Relaxed structures from a DFT study of Si(nPr)(OMe)3 adsorbed on amorphous SiO2 with 4.1 OH per nm²

They can include metastable forms and reference structures, such as a clean host or a free molecule. Learned potentials proposed many of the starting structures, and made any amorphous part.

A slab (C6H28O63Si30), relaxed in r2SCAN+rVV10 with the first 34 atoms held:
127
Lattice="12.0481 0 0 -0.1842 12.0409 0 0 0 35" pbc="T T F"
H 6.495 8.504 5
H 1.397 2.37 5.221
H 5.891 4.253 5.189
H 11.44 11.547 5.236
O 0.269 11.591 5.618
O 0.771 2.226 5.933
O 8.161 3.645 6.092
H 10.633 4.226 6.212
Si 6.606 3.958 6.436
Si 6.571 8.685 6.449
Si 0.771 0.764 6.654
O 7.192 10.182 6.744
H 2.94 4.14 6.884
Si 9.444 3.98 7.027
O 5.941 2.668 7.147
O 7.549 7.546 7.092
O 5.076 8.57 7.086
O 2.237 0.405 7.21
O 6.488 5.182 7.481
O 9.145 0.083 7.704
O 11.695 0.874 7.784
O 9.067 5.368 7.81
O 3.884 10.753 7.875
O 9.703 2.679 7.951
Si 7.654 6.183 7.968
Si 7.948 10.878 8
Si 3.326 0.06 8.346
Si 10.2 1.178 8.301
Si 4.285 9.267 8.312
O 8.806 9.659 8.647
O 2.967 8.441 8.835
O 6.863 11.426 9.101
O 5.329 9.28 9.562
O 2.308 11.819 9.685
Si 3.016 4.291 8.326
O 3.019 5.888 8.445
O 4.471 1.163 8.66
Si 5.366 2.514 8.668
O 4.381 3.743 8.992
O 1.802 3.586 9.143
O 7.324 6.415 9.538
Si 2.852 7.015 9.557
O 6.532 2.624 9.801
O 10.349 1.092 9.903
O 1.402 6.774 10.246
Si 9.194 9.473 10.218
O 11.726 3.267 10.549
O 10.675 10.004 10.515
O 4.135 7.022 10.562
Si 1.292 3.304 10.655
O 9.002 7.958 10.713
Si 7.105 11.489 10.706
O 9.043 3.176 10.784
Si 10.45 2.352 10.926
Si 4.964 8.39 10.904
O 7.963 0.86 11.032
Si 7.608 2.432 11.004
Si 7.66 7.077 10.969
Si 2.009 0.277 11.142
O 8.168 10.354 11.104
O 1.948 1.913 11.215
O 0.337 11.779 11.386
O 6.405 7.985 11.492
O 1.693 4.57 11.623
Si 1.177 6.121 11.717
O 5.862 11.329 11.732
O 3.973 9.249 11.842
Si 11.411 10.584 11.832
O 7.951 6.049 12.176
O 11.723 6.139 12.329
O 2.769 11.62 12.269
O 10.723 1.823 12.417
O 0.208 9.32 12.391
O 7.106 2.757 12.507
H 4.24 5.036 12.451
O 1.971 7.184 12.671
Si 3.373 10.266 12.945
O 10.363 11.243 12.898
H 2.729 3.159 13.42
C 4.661 5.197 13.445
Si 1.171 8.441 13.357
Si 5.949 11.285 13.382
Si 10.289 0.714 13.516
H 5.587 4.62 13.502
H 4.915 6.254 13.543
H 8.03 10.476 13.585
Si 8.276 6.446 13.733
O 8.716 0.957 13.803
Si 11.23 6.559 13.844
O 9.743 7.159 13.755
Si 7.358 1.862 13.867
O 2.289 9.483 13.873
O 7.132 10.283 13.879
O 4.571 10.668 13.937
O 6.194 0.74 13.959
H 7.086 8.332 14.156
H 4.134 2.643 14.309
C 3.252 3.296 14.371
O 7.166 7.396 14.395
O 0.19 7.714 14.427
C 3.689 4.758 14.531
H 2.804 5.404 14.519
O 8.392 5.084 14.623
O 11.152 5.263 14.807
O 11.061 0.905 14.902
H 9.313 4.896 14.883
H -0.012 0.984 14.988
H 7.55 3.711 15.054
H 11.918 4.703 15.064
O 7.23 2.79 15.162
O 1.609 1.152 15.414
H 4.15 4.907 15.513
H 2.938 11.776 15.64
Si 2.209 2.663 15.744
H 1.271 11.183 15.773
O 0.879 3.616 15.952
C 1.941 12.003 16.024
H 4.989 2.72 16.554
H 11.405 2.516 16.857
H 2.169 0.076 17.109
C 0.013 3.359 17.079
O 2.987 2.615 17.171
H 11.464 4.254 17.245
H 4.529 1.247 17.433
C 4.371 2.326 17.364
H 0.606 3.154 17.971
H 4.682 2.788 18.301

A slab (C6H28O63Si30), relaxed in r2SCAN+rVV10 with the first 34 atoms held:
127
Lattice="12.0481 0 0 -0.1842 12.0409 0 0 0 35" pbc="T T F"
H 6.495 8.504 5
H 1.397 2.37 5.221
H 5.891 4.253 5.189
H 11.44 11.547 5.236
O 0.269 11.591 5.618
O 0.771 2.226 5.933
O 8.161 3.645 6.092
H 10.633 4.226 6.212
Si 6.606 3.958 6.436
Si 6.571 8.685 6.449
Si 0.771 0.764 6.654
O 7.192 10.182 6.744
H 2.94 4.14 6.884
Si 9.444 3.98 7.027
O 5.941 2.668 7.147
O 7.549 7.546 7.092
O 5.076 8.57 7.086
O 2.237 0.405 7.21
O 6.488 5.182 7.481
O 9.145 0.083 7.704
O 11.695 0.874 7.784
O 9.067 5.368 7.81
O 3.884 10.753 7.875
O 9.703 2.679 7.951
Si 7.654 6.183 7.968
Si 7.948 10.878 8
Si 3.326 0.06 8.346
Si 10.2 1.178 8.301
Si 4.285 9.267 8.312
O 8.806 9.659 8.647
O 2.967 8.441 8.835
O 6.863 11.426 9.101
O 5.329 9.28 9.562
O 2.308 11.819 9.685
Si 3.017 4.291 8.329
O 3.002 5.888 8.456
O 4.469 1.166 8.661
Si 5.368 2.515 8.669
O 4.389 3.75 8.989
O 1.815 3.578 9.153
O 7.319 6.413 9.536
Si 2.842 7.018 9.566
O 6.531 2.618 9.809
O 10.359 1.094 9.902
Si 9.195 9.471 10.217
O 1.395 6.784 10.268
O 11.735 3.272 10.549
O 10.675 10.003 10.517
O 4.13 7.024 10.566
Si 1.301 3.306 10.668
O 9.003 7.954 10.704
Si 7.109 11.488 10.706
O 9.048 3.179 10.769
Si 10.457 2.36 10.918
Si 4.964 8.39 10.904
O 7.979 0.855 11.026
Si 7.62 2.426 11.001
Si 7.66 7.077 10.963
Si 2.011 0.278 11.142
O 8.166 10.348 11.104
O 1.955 1.913 11.227
O 0.339 11.78 11.389
O 6.407 7.987 11.486
O 1.696 4.575 11.634
Si 1.167 6.122 11.738
O 5.867 11.342 11.734
O 3.978 9.247 11.848
Si 11.413 10.583 11.833
O 7.943 6.05 12.171
O 2.776 11.615 12.261
O 10.724 1.834 12.411
O 11.718 6.128 12.367
O 0.21 9.32 12.392
O 7.141 2.745 12.513
H 5.572 4.585 12.739
H 4.102 5.562 12.712
O 1.963 7.185 12.692
Si 3.378 10.265 12.947
O 10.366 11.245 12.898
H 3.603 3.156 13.323
C 4.763 4.98 13.354
Si 1.167 8.448 13.372
Si 5.956 11.293 13.384
Si 10.316 0.72 13.512
H 8.039 10.489 13.598
Si 8.253 6.482 13.723
O 9.718 7.204 13.722
O 8.745 0.941 13.825
Si 7.391 1.858 13.878
Si 11.198 6.589 13.864
O 2.29 9.492 13.878
O 7.137 10.287 13.876
O 4.575 10.679 13.936
O 6.217 0.745 13.97
C 4 3.866 14.057
H 5.197 5.67 14.083
H 7.068 8.376 14.125
H 2.097 4.873 14.231
O 7.136 7.438 14.361
O 0.175 7.732 14.441
O 8.359 5.138 14.638
H 4.691 3.299 14.69
H 3.404 0.821 14.77
O 11.147 0.909 14.867
H 0.013 1.26 14.902
C 2.842 4.424 14.897
H 9.283 4.972 14.914
O 11.052 5.327 14.856
H 7.566 3.728 15.036
H 1.783 11.829 14.966
O 7.29 2.796 15.167
O 1.618 1.786 15.255
C 2.498 0.656 15.356
H 11.749 4.848 15.369
H 3.201 5.249 15.525
Si 1.988 3.218 15.994
H 2.764 0.469 16.397
O 0.536 3.88 16.39
H 4.728 2.151 17.035
H 11.257 2.374 16.953
H 4.606 3.915 17.187
O 2.801 2.88 17.359
C 11.692 3.291 17.353
C 4.211 2.964 17.552
H 10.902 4.013 17.55
H 0.182 3.082 18.278
H 4.406 2.886 18.62

A slab (C6H28O63Si30), relaxed in r2SCAN+rVV10 with the first 34 atoms held:
127
Lattice="12.0481 0 0 -0.1842 12.0409 0 0 0 35" pbc="T T F"
H 6.495 8.504 5
H 1.397 2.37 5.221
H 5.891 4.253 5.189
H 11.44 11.547 5.236
O 0.269 11.591 5.618
O 0.771 2.226 5.933
O 8.161 3.645 6.092
H 10.633 4.226 6.212
Si 6.606 3.958 6.436
Si 6.571 8.685 6.449
Si 0.771 0.764 6.654
O 7.192 10.182 6.744
H 2.94 4.14 6.884
Si 9.444 3.98 7.027
O 5.941 2.668 7.147
O 7.549 7.546 7.092
O 5.076 8.57 7.086
O 2.237 0.405 7.21
O 6.488 5.182 7.481
O 9.145 0.083 7.704
O 11.695 0.874 7.784
O 9.067 5.368 7.81
O 3.884 10.753 7.875
O 9.703 2.679 7.951
Si 7.654 6.183 7.968
Si 7.948 10.878 8
Si 3.326 0.06 8.346
Si 10.2 1.178 8.301
Si 4.285 9.267 8.312
O 8.806 9.659 8.647
O 2.967 8.441 8.835
O 6.863 11.426 9.101
O 5.329 9.28 9.562
O 2.308 11.819 9.685
Si 3.004 4.294 8.33
O 3.003 5.89 8.455
O 4.472 1.165 8.662
Si 5.363 2.52 8.669
O 4.374 3.747 8.988
O 1.795 3.595 9.159
O 7.329 6.421 9.537
Si 2.85 7.019 9.569
O 6.524 2.648 9.81
O 10.35 1.092 9.903
Si 9.204 9.482 10.214
O 1.409 6.785 10.281
O 10.692 10.009 10.487
O 11.732 3.254 10.584
O 4.14 7.021 10.568
Si 1.3 3.306 10.678
O 9.009 7.969 10.717
Si 7.11 11.493 10.705
O 9.046 3.18 10.789
Si 10.447 2.345 10.934
Si 4.966 8.395 10.907
O 7.956 0.873 11.01
Si 7.605 2.443 11.007
Si 7.667 7.087 10.964
Si 2.026 0.287 11.142
O 8.191 10.373 11.104
O 1.977 1.921 11.222
O 0.347 11.8 11.376
O 6.412 7.993 11.488
O 1.691 4.571 11.649
Si 1.179 6.119 11.748
O 5.875 11.326 11.737
O 3.973 9.244 11.848
Si 11.452 10.574 11.795
O 7.952 6.05 12.166
O 2.794 11.619 12.25
O 0.274 9.312 12.308
O 10.696 1.794 12.424
O 11.716 6.153 12.351
O 7.119 2.755 12.522
H 5.561 5.055 12.498
H 4.19 3.952 12.712
O 1.973 7.168 12.717
Si 3.38 10.273 12.95
O 10.41 11.194 12.891
C 4.706 4.821 13.133
H 4.02 5.671 13.134
Si 1.185 8.463 13.347
Si 5.95 11.288 13.39
Si 10.26 0.647 13.478
H 8.029 10.488 13.617
O 8.68 0.845 13.731
Si 8.245 6.454 13.728
Si 11.218 6.616 13.849
O 9.715 7.162 13.763
Si 7.375 1.832 13.859
H 3.239 1.921 13.923
O 2.293 9.5 13.876
O 7.129 10.28 13.89
O 4.581 10.656 13.939
O 6.177 0.748 13.957
H 7.064 8.358 14.116
O 7.123 7.418 14.349
O 5.189 4.549 14.443
O 0.147 7.803 14.405
H 1.563 0.146 14.514
O 8.342 5.108 14.632
H 1.831 2.636 14.684
O 11.081 0.782 14.861
C 2.692 1.982 14.87
O 11.215 5.35 14.875
H 9.23 4.918 14.966
H 3.696 7.15 15.049
H 7.465 3.666 15.069
O 7.473 2.698 15.195
H 0.013 5.033 15.209
C 2.207 0.595 15.27
H 2.873 11.972 15.445
H 10.72 1.355 15.54
O 2.89 5.302 15.605
Si 4.205 4.306 15.738
C 3.092 6.696 15.842
C 3.597 2.58 15.949
H 2.119 7.184 15.873
H 4.486 1.948 16.067
H 1.627 0.64 16.195
H 6.255 6.216 16.32
H 3.591 6.861 16.801
H 3.084 2.549 16.919
O 5.077 4.655 17.062
C 6.142 5.583 17.201
H 7.076 5.038 17.362
H 5.95 6.209 18.075

The free adsorbate (C6H16O3Si), relaxed in r2SCAN+rVV10:
26
C6H16O3Si
Si -0.697 -0.287 0.197
C 1.728 2.188 -2.227
C 0.896 1.726 -1.037
C 0.324 0.316 -1.226
H 2.123 3.194 -2.076
H 2.575 1.517 -2.396
H 1.129 2.196 -3.14
H 1.507 1.759 -0.129
H 0.073 2.425 -0.868
H -0.308 0.286 -2.12
H 1.137 -0.395 -1.422
C -2.968 0.542 1.35
O -1.962 0.715 0.362
H -3.426 -0.448 1.272
H -3.734 1.3 1.187
H -2.553 0.666 2.354
C -0.595 -2.975 0.227
O -1.302 -1.786 -0.07
H -1.198 -3.822 -0.1
H 0.367 -3.018 -0.297
H -0.413 -3.068 1.301
C 1.509 -0.622 1.772
O 0.15 -0.275 1.601
H 2.087 -0.493 0.85
H 1.942 0.022 2.539
H 1.604 -1.662 2.097
